Relaxed structures from a DFT study of a free-standing 0.68 nm thick (110) film of MoSi2 (I4/mmm); 3 atomic layers, with 5.6 Cl atoms/nm² adsorbed in an ordered layer on the top face

They can include metastable forms, forms that only their symmetry keeps from distorting, and reference structures, such as a clean host or a free molecule. Many lattices were held, and may come from another functional.

A film (1 Cl, 3 Mo and 6 Si atoms), relaxed in PBEsol:
10
Lattice="4.5187 0 0 2.2478 3.9199 0 0 0 19.5" pbc="T T F"
Si 2.352 1.266 7.451
Si 4.564 2.547 7.48
Mo 2.324 3.867 7.513
Si 1.188 0.597 9.696
Mo 3.447 1.906 9.688
Si 5.733 3.238 9.685
Si 4.632 2.471 11.856
Mo 2.316 3.856 11.857
Si 2.359 1.224 12.12
Cl 2.36 2.593 14.071

A film (1 Cl, 3 Mo and 6 Si atoms), relaxed in PBEsol:
10
Lattice="4.5187 0 0 2.2478 3.9199 0 0 0 19.5" pbc="T T F"
Mo 0.039 0.061 7.541
Si 2.312 1.378 7.456
Si 4.531 2.663 7.456
Si 1.141 0.699 9.701
Mo 3.422 2.021 9.727
Si 5.702 3.342 9.701
Si 2.303 1.372 11.924
Si 4.541 2.669 11.924
Mo 0.039 0.061 11.987
Cl 0.039 0.061 14.333

A film (1 Cl, 3 Mo and 6 Si atoms), relaxed in r2SCAN:
10
Lattice="4.5187 0 0 2.2478 3.9199 0 0 0 19.5" pbc="T T F"
Si 2.309 1.376 7.447
Si 4.534 2.665 7.447
Mo 0.039 0.061 7.528
Si 1.141 0.699 9.697
Mo 3.422 2.021 9.718
Si 5.703 3.342 9.697
Si 2.307 1.375 11.921
Si 4.537 2.667 11.921
Mo 0.039 0.061 12.002
Cl 0.039 0.061 14.37

A film (1 Cl, 3 Mo and 6 Si atoms), relaxed in PBEsol:
10
Lattice="4.5187 0 0 2.2478 3.9199 0 0 0 19.5" pbc="T T F"
Mo 0.117 0.067 7.517
Si 2.381 1.379 7.481
Si 4.601 2.665 7.495
Si 1.234 0.715 9.73
Mo 3.503 2.029 9.694
Si 5.786 3.352 9.682
Si 4.68 2.711 11.826
Mo 0.137 0.079 11.892
Si 2.387 1.383 12.206
Cl 1.199 0.695 14.128

A film (1 Cl, 3 Mo and 6 Si atoms), relaxed in r2SCAN:
10
Lattice="4.5187 0 0 2.2478 3.9199 0 0 0 19.5" pbc="T T F"
Mo 0.116 0.067 7.493
Si 2.385 1.381 7.465
Si 4.597 2.663 7.487
Si 1.229 0.712 9.725
Mo 3.502 2.029 9.68
Si 5.788 3.353 9.675
Si 4.687 2.715 11.807
Mo 0.136 0.079 11.903
Si 2.37 1.373 12.238
Cl 1.216 0.704 14.18
